Relaxed structures from a DFT study of the reaction Y-O + HF → Y-F + H-O of one molecule with one Y-O bond in amorphous Y2O3

They can include metastable forms, forms that only their symmetry keeps from distorting, and reference structures, such as a clean host or a free molecule. Many lattices were held, and may come from another functional. Learned potentials proposed many of the starting structures, and made any amorphous part.

A cell of the film with the gas or its products, at a minimum along the reaction's path (1 F, 1 H, 63 O and 42 Y atoms), relaxed in r2SCAN+rVV10:
107
Lattice="11.4473 -0.6291 -0.2426 -0.6372 11.466 -0.0217 -0.2428 -0.0227 11.6724" pbc="T T T"
O 9.124 3.317 -0.051
O 9.212 6.2 -0.146
Y 2.091 6.513 0.044
O 3.517 0.349 0.153
O 6.893 1.117 0.232
O 9.595 -0.031 0.42
O 2.582 3.971 0.444
Y 4.682 4.556 0.577
O 5.181 9.787 0.648
Y 1.265 10.181 0.789
O 7.996 8.97 0.857
O 4.053 6.853 0.995
Y 0.294 4.135 1.142
Y 6.246 7.73 1.237
Y 8.42 4.926 1.351
O 10.8 8.52 1.44
Y 8.747 1.715 1.456
Y 5.32 0.296 1.642
Y 2.573 1.969 1.585
O 6.378 5.436 1.768
O 4.716 2.746 1.922
O 1.02 6.098 1.871
Y 9.348 10.085 2.188
O 0.827 0.327 2.385
O 10.3 3.066 2.422
O 1.954 8.979 2.543
O 3.499 0.397 3.045
O 1.554 3.269 2.987
O 7.723 3.076 3.059
O 9.255 6.037 3.059
Y 0.036 7.503 3.133
Y 3.627 7.558 3.16
O 9.381 0.566 3.297
O 5.886 7.948 3.377
Y 5.734 4.047 3.6
O 6.231 0.023 3.655
Y 0.01 1.997 3.864
O 3.988 5.443 4.014
O 8.413 9.215 4.027
Y 1.234 10.629 3.96
Y 9.67 4.1 4.294
F 1.98 7.048 4.44
Y 7.74 1.339 4.643
Y 1.861 4.721 4.725
Y 8.027 7.091 4.68
O -0.037 5.988 4.85
Y 6.077 9.601 4.88
Y 4.426 0.821 4.992
O 0.022 8.951 4.98
O 6.622 5.411 5.052
O 4.05 8.477 5.228
O 0.401 0.41 5.284
O 5.788 2.572 5.426
O 0.007 3.441 5.489
H 0.726 8.931 5.669
Y 9.56 10.093 5.8
O 2.216 10.922 5.842
O 2.905 2.23 5.871
O 8.729 2.753 5.896
Y 4.875 6.476 5.948
O 9.094 5.426 6.025
O 8.256 -0.343 6.13
O 6.614 7.966 6.365
O 9.35 8.032 6.391
O 4.89 10.923 6.388
O 2.934 5.132 6.649
Y -0.523 7.139 6.654
Y 7.47 4.342 6.929
Y 3.328 9.482 7.053
Y 1.617 0.884 7.235
Y 10.504 2.964 7.234
Y 4.225 3.195 7.259
O 1.327 8.222 7.447
O 5.432 4.955 7.509
Y 6.997 0.084 7.926
O -0.702 11.018 7.981
O 0.085 5.456 8.089
Y 8.07 7.945 8.114
Y 2.218 6.329 8.234
O 4.044 7.655 8.331
O 5.795 1.859 8.531
O 8.79 3.491 8.612
O 0.141 2.227 8.705
O 7.641 5.946 8.697
O 2.231 10.837 8.657
O 2.948 2.286 8.829
O 10.176 7.334 9.106
Y 0.4 9.498 9.085
Y 5.528 5.929 9.436
O 8.365 0.689 9.537
O 5.065 10.54 9.463
Y 9.719 5.214 9.699
O 8.211 9.477 9.657
Y 4.145 0.729 9.791
Y 10.532 0.193 10.016
O 3.132 5.472 10.03
Y 7.359 2.597 10.123
Y 1.485 3.47 10.054
Y 4.057 8.825 10.438
O 5.862 4.164 10.683
O 5.836 7.676 10.665
O 0.212 5.204 10.85
O 1.802 8.567 10.866
O -0.445 10.457 10.888
Y 6.862 10.514 11.081
Y 9.388 8.256 11.177
O 0.457 2.207 11.555

A cell of the film after the reaction (1 F, 1 H, 63 O and 42 Y atoms), relaxed in r2SCAN+rVV10:
107
Lattice="11.4473 -0.6291 -0.2426 -0.6372 11.466 -0.0217 -0.2428 -0.0227 11.6724" pbc="T T T"
O 9.304 6.164 -0.134
O 9.172 3.271 -0.035
Y 2.121 6.492 0.04
O 3.521 0.347 0.162
O 6.892 1.107 0.24
O 9.599 -0.038 0.417
O 2.602 3.922 0.451
Y 4.686 4.553 0.594
O 5.169 9.779 0.654
Y 1.259 10.17 0.804
O 7.984 8.967 0.875
O 4.046 6.852 1.03
Y 0.277 4.087 1.116
Y 8.324 4.903 1.264
Y 6.217 7.752 1.274
O 10.793 8.494 1.354
Y 8.749 1.692 1.476
Y 2.58 1.942 1.612
Y 5.318 0.279 1.654
O 6.322 5.449 1.827
O 1.092 6.008 1.853
O 4.71 2.731 1.96
Y 9.39 10.092 2.166
O 0.805 0.259 2.438
O 10.326 2.998 2.434
O 1.914 8.914 2.535
O 3.471 0.314 3.046
O 7.709 3.08 3.044
O 1.559 3.234 3.001
O 9.183 5.993 2.986
Y -0.035 7.425 2.958
Y 3.591 7.541 3.206
O 9.369 0.544 3.324
O 5.899 7.976 3.408
Y 5.715 4.055 3.619
O 6.225 0.015 3.671
Y 0.018 1.968 3.892
Y 1.195 10.512 4.024
O 3.958 5.462 4.052
O 8.566 9.182 4.055
Y 9.644 4.097 4.244
H 10.143 8.558 4.25
F 1.923 7.152 4.555
O -0.347 8.927 4.637
Y 7.712 1.366 4.651
Y 1.848 4.718 4.717
O -0.043 5.949 4.696
Y 8.017 7.076 4.672
Y 6.046 9.607 4.919
Y 4.391 0.796 4.982
O 6.607 5.414 5.075
O 0.391 0.38 5.34
O 4.066 8.474 5.251
O 5.768 2.552 5.416
O 0.024 3.437 5.489
O 2.903 2.216 5.883
O 8.735 2.791 5.887
Y 9.513 10.2 5.918
O 2.197 10.908 5.856
O 9.14 5.505 5.972
Y 4.868 6.479 6.006
O 8.197 -0.313 6.136
O 6.66 7.966 6.361
O 9.447 8.1 6.427
O 4.852 10.914 6.412
Y -0.393 7.24 6.454
O 2.936 5.123 6.672
Y 7.527 4.404 6.935
Y 3.278 9.459 7.067
Y 10.539 3.019 7.216
Y 1.631 0.893 7.259
Y 4.251 3.182 7.251
O 5.467 4.932 7.538
O 1.348 8.202 7.52
Y 6.962 0.081 7.949
O 0.069 5.546 8.001
Y 8.125 7.945 8.103
O -0.736 11.086 8.071
Y 2.211 6.304 8.275
O 4.069 7.622 8.319
O 5.799 1.865 8.573
O 8.823 3.513 8.61
O 0.162 2.272 8.695
O 7.676 5.958 8.701
O 2.221 10.837 8.666
O 2.975 2.271 8.827
Y 0.388 9.492 9.102
O 10.17 7.372 9.166
O 8.371 0.686 9.527
Y 5.569 5.918 9.465
O 5.056 10.529 9.483
O 8.181 9.48 9.639
Y 9.786 5.245 9.661
Y 4.148 0.71 9.811
Y 10.543 0.181 9.982
Y 7.409 2.597 10.12
Y 1.529 3.417 10.079
O 3.208 5.446 10.065
Y 4.062 8.804 10.439
O 5.84 7.661 10.695
O 6.017 4.23 10.807
O 0.267 5.174 10.797
O 1.811 8.55 10.864
O -0.446 10.462 10.899
Y 6.863 10.511 11.092
Y 9.365 8.249 11.164
O 0.474 2.166 11.56
